Relaxed crystal structures

FeNb2O6 (C2/m), relaxed in r2SCAN+U:
{"group": "C2/m", "cell": {"a": 5.212, "b": 9.012, "c": 4.498, "beta": 91.23}, "sites": [["Fe", "2a", 0, 0, 0], ["Nb", "4h", 0, 0.3341, 0.5], ["O", "4i", 0.3567, 0, 0.7323], ["O", "8j", 0.1725, 0.1764, 0.2654]]}

Fe2ScNbO6 (P1), relaxed in r2SCAN+U:
{"group": "P1", "cell": {"a": 5.274, "b": 5.295, "c": 5.528, "alpha": 117.06, "beta": 90.22, "gamma": 119.74}, "sites": [["Fe", "1a", 0, 0, 0], ["Fe", "1a", 0.2924, 0.5691, 0.8597], ["Sc", "1a", 0.5031, 0.0007, 0.5032], ["Nb", "1a", 0.7935, 0.5833, 0.3773], ["O", "1a", 0.0739, 0.77, 0.1857], ["O", "1a", 0.1844, 0.7777, 0.6702], ["O", "1a", 0.4294, 0.5053, 0.1951], ["O", "1a", 0.5884, 0.4769, 0.6718], ["O", "1a", 0.699, 0.1303, 0.1968], ["O", "1a", 0.8878, 0.0687, 0.6772]]}

FeNb2O6 (P1), relaxed in r2SCAN+U:
{"group": "P1", "cell": {"a": 4.565, "b": 5.086, "c": 5.089, "alpha": 119.97, "beta": 90.06, "gamma": 90.87}, "sites": [["Fe", "1a", 0, 0, 0], ["Nb", "1a", 0.0465, 0.3215, 0.6789], ["Nb", "1a", 0.5431, 0.6573, 0.3407], ["O", "1a", 0.244, 0.3374, 0.3516], ["O", "1a", 0.2509, 0.6411, 0.0047], ["O", "1a", 0.2561, 0.9882, 0.6474], ["O", "1a", 0.7506, 0.3484, 0.0032], ["O", "1a", 0.7585, 0.9865, 0.3571], ["O", "1a", 0.764, 0.6435, 0.6517]]}

MgNb2O6 (P3), relaxed in r2SCAN+U:
{"group": "P3", "cell": {"a": 5.088, "c": 4.507}, "sites": [["Mg", "1a", 0, 0, 0], ["Nb", "1b", "1/3", "2/3", 0.0617], ["Nb", "1c", "2/3", "1/3", 0.5545], ["O", "3d", 0.0004, 0.6568, 0.2539], ["O", "3d", 0.3531, 0.0044, 0.7665]]}

Li3FeNbO5 (P1), relaxed in r2SCAN+U:
{"group": "P1", "cell": {"a": 5.23, "b": 5.087, "c": 4.211, "alpha": 65.84, "beta": 65.93, "gamma": 82.61}, "sites": [["Nb", "1a", 0, 0, 0.05], ["Fe", "1a", 0.6095, 0.217, 0.6006], ["Li", "1a", 0.4007, 0.7861, 0.4296], ["Li", "1a", 0.8158, 0.5888, 0.8225], ["Li", "1a", 0.2432, 0.4136, 0.1964], ["O", "1a", 0.0032, -0.0041, 0.5172], ["O", "1a", 0.3656, 0.8291, 0.9162], ["O", "1a", 0.6305, 0.1991, 0.0983], ["O", "1a", 0.191, 0.3786, 0.7314], ["O", "1a", 0.7991, 0.6241, 0.3044]]}

Li3FeNbO5 (Cm), relaxed in r2SCAN+U:
{"group": "Cm", "cell": {"a": 9.577, "b": 4.028, "c": 6.65, "beta": 131.83}, "sites": [["Li", "2a", 0, 0, 0], ["Li", "2a", 0.2017, 0, 0.6015], ["Li", "2a", 0.4552, 0, 0.2494], ["Fe", "2a", 0.6483, 0, 0.8469], ["Nb", "2a", 0.8173, 0, 0.4139], ["O", "2a", 0.0976, 0, 0.7825], ["O", "2a", 0.3344, 0, 0.434], ["O", "2a", 0.563, 0, 0.0797], ["O", "2a", 0.7399, 0, 0.6222], ["O", "2a", 0.9221, 0, 0.238]]}

Li3FeNbO5 (Cm), relaxed in HSE06:
{"group": "Cm", "cell": {"a": 9.607, "b": 3.99, "c": 6.63, "beta": 131.28}, "sites": [["Li", "2a", 0, 0, 0], ["Li", "2a", 0.1996, 0, 0.6003], ["Li", "2a", 0.4645, 0, 0.2607], ["Fe", "2a", 0.6521, 0, 0.8539], ["Nb", "2a", 0.8216, 0, 0.4192], ["O", "2a", 0.0979, 0, 0.7832], ["O", "2a", 0.3407, 0, 0.4424], ["O", "2a", 0.572, 0, 0.0918], ["O", "2a", 0.7438, 0, 0.6269], ["O", "2a", 0.9235, 0, 0.2405]]}

LiFeNbO4 (Cm), relaxed in r2SCAN+U:
{"group": "Cm", "cell": {"a": 10.409, "b": 3.874, "c": 4.214, "beta": 113.21}, "sites": [["Li", "2a", 0, 0, 0], ["Fe", "2a", 0.4537, 0, 0.4636], ["Nb", "2a", 0.2248, 0, 0.6801], ["O", "2a", 0.0122, 0, 0.5262], ["O", "2a", 0.222, 0, 0.2353], ["O", "2a", 0.426, 0, 0.9412], ["O", "2a", 0.7082, 0, 0.7226]]}

LiFeNbO4 (Imm2), relaxed in r2SCAN+U:
{"group": "Imm2", "cell": {"a": 4.101, "b": 3.898, "c": 9.61}, "sites": [["Nb", "2a", 0, 0, 0.225], ["Li", "2b", 0, 0.5, 0.5036], ["Fe", "2b", 0, 0.5, 0.9502], ["O", "2a", 0, 0, 0.0128], ["O", "2a", 0, 0, 0.4288], ["O", "2b", 0, 0.5, 0.7218], ["O", "2b", 0, 0.5, 0.2101]]}

NaFeNbO4 (Cm), relaxed in r2SCAN+U:
{"group": "Cm", "cell": {"a": 10.891, "b": 3.835, "c": 5.261, "beta": 118.43}, "sites": [["Na", "2a", 0.019, 0, 0.019], ["Fe", "2a", 0.4586, 0, 0.4569], ["Nb", "2a", 0.2287, 0, 0.7006], ["O", "2a", 0.018, 0, 0.5716], ["O", "2a", 0.2487, 0, 0.3775], ["O", "2a", 0.407, 0, 1.0204], ["O", "2a", 0.6992, 0, 0.7394]]}

Fe2Nb2O7 (Imm2), relaxed in r2SCAN+U:
{"group": "Imm2", "cell": {"a": 17.748, "b": 3.827, "c": 4.238}, "sites": [["Nb", "4c", 0.1064, 0, 0.95], ["Fe", "4c", 0.2366, 0, 0.5147], ["O", "2a", 0, 0, 0.0028], ["O", "4c", 0.2284, 0, 0.0173], ["O", "4c", 0.1167, 0, 0.5206], ["O", "4c", 0.624, 0, 0.5162]]}

Li3FeNbO5 (P-1), relaxed in r2SCAN+U:
{"group": "P-1", "cell": {"a": 5.188, "b": 7.912, "c": 5.218, "alpha": 102.73, "beta": 100.47, "gamma": 108.46}, "sites": [["Nb", "2i", 0.2193, 0.2044, 0.6078], ["Fe", "2i", 0.3884, 0.3887, 0.19], ["Li", "1a", 0, 0, 0], ["Li", "1g", 0, 0.5, 0.5], ["Li", "2i", 0.6168, 0.1091, 0.2692], ["Li", "2i", 0.8066, 0.2935, 0.9053], ["O", "2i", 0.8329, 0.0502, 0.6388], ["O", "2i", 0.406, 0.1496, 0.9233], ["O", "2i", 0.0266, 0.2497, 0.2678], ["O", "2i", 0.58, 0.3338, 0.5499], ["O", "2i", 0.2057, 0.4401, 0.8281]]}

Li3MgNbO5 (P-1), relaxed in r2SCAN+U:
{"group": "P-1", "cell": {"a": 5.157, "b": 7.842, "c": 5.167, "alpha": 102.36, "beta": 100.8, "gamma": 107.83}, "sites": [["Nb", "2i", 0.2137, 0.2048, 0.5991], ["Mg", "2i", 0.3957, 0.3958, 0.1956], ["Li", "1a", 0, 0, 0], ["Li", "1g", 0, 0.5, 0.5], ["Li", "2i", 0.6126, 0.1034, 0.2685], ["Li", "2i", 0.8083, 0.2975, 0.9122], ["O", "2i", 0.8231, 0.0488, 0.6317], ["O", "2i", 0.3992, 0.1586, 0.934], ["O", "2i", 0.0218, 0.2522, 0.268], ["O", "2i", 0.5752, 0.3445, 0.5478], ["O", "2i", 0.2071, 0.436, 0.8397]]}

Li3MgNbO5 (Cm), relaxed in r2SCAN+U:
{"group": "Cm", "cell": {"a": 9.405, "b": 4.077, "c": 6.533, "beta": 132.2}, "sites": [["Li", "2a", 0, 0, 0], ["Li", "2a", 0.1935, 0, 0.5901], ["Li", "2a", 0.4288, 0, 0.2095], ["Mg", "2a", 0.6327, 0, 0.8254], ["Nb", "2a", 0.8147, 0, 0.4157], ["O", "2a", 0.0921, 0, 0.7746], ["O", "2a", 0.3332, 0, 0.4403], ["O", "2a", 0.5561, 0, 0.0615], ["O", "2a", 0.7255, 0, 0.613], ["O", "2a", 0.9025, 0, 0.2111]]}

Li3FeNbO5 (C2/c), relaxed in r2SCAN+U:
{"group": "C2/c", "cell": {"a": 5.248, "b": 14.646, "c": 5.808, "beta": 123.63}, "sites": [["Nb", "4e", 0, 0.1015, 0.25], ["Fe", "4e", 0, 0.7032, 0.25], ["Li", "4e", 0, 0.3074, 0.25], ["Li", "4e", 0, 0.4984, 0.25], ["Li", "4e", 0, 0.9013, 0.25], ["O", "4a", 0, 0, 0], ["O", "8f", 0.0047, 0.1932, 0.4989], ["O", "8f", 0.4503, 0.0997, 0.4719]]}

Li3MgNbO5 (C2/c), relaxed in r2SCAN+U:
{"group": "C2/c", "cell": {"a": 5.199, "b": 14.511, "c": 5.804, "beta": 123.44}, "sites": [["Nb", "4e", 0, 0.1019, 0.25], ["Mg", "4e", 0, 0.7027, 0.25], ["Li", "4e", 0, 0.3055, 0.25], ["Li", "4e", 0, 0.4975, 0.25], ["Li", "4e", 0, 0.8997, 0.25], ["O", "4a", 0, 0, 0], ["O", "8f", -0.019, 0.1957, 0.4868], ["O", "8f", 0.4504, 0.1023, 0.4742]]}
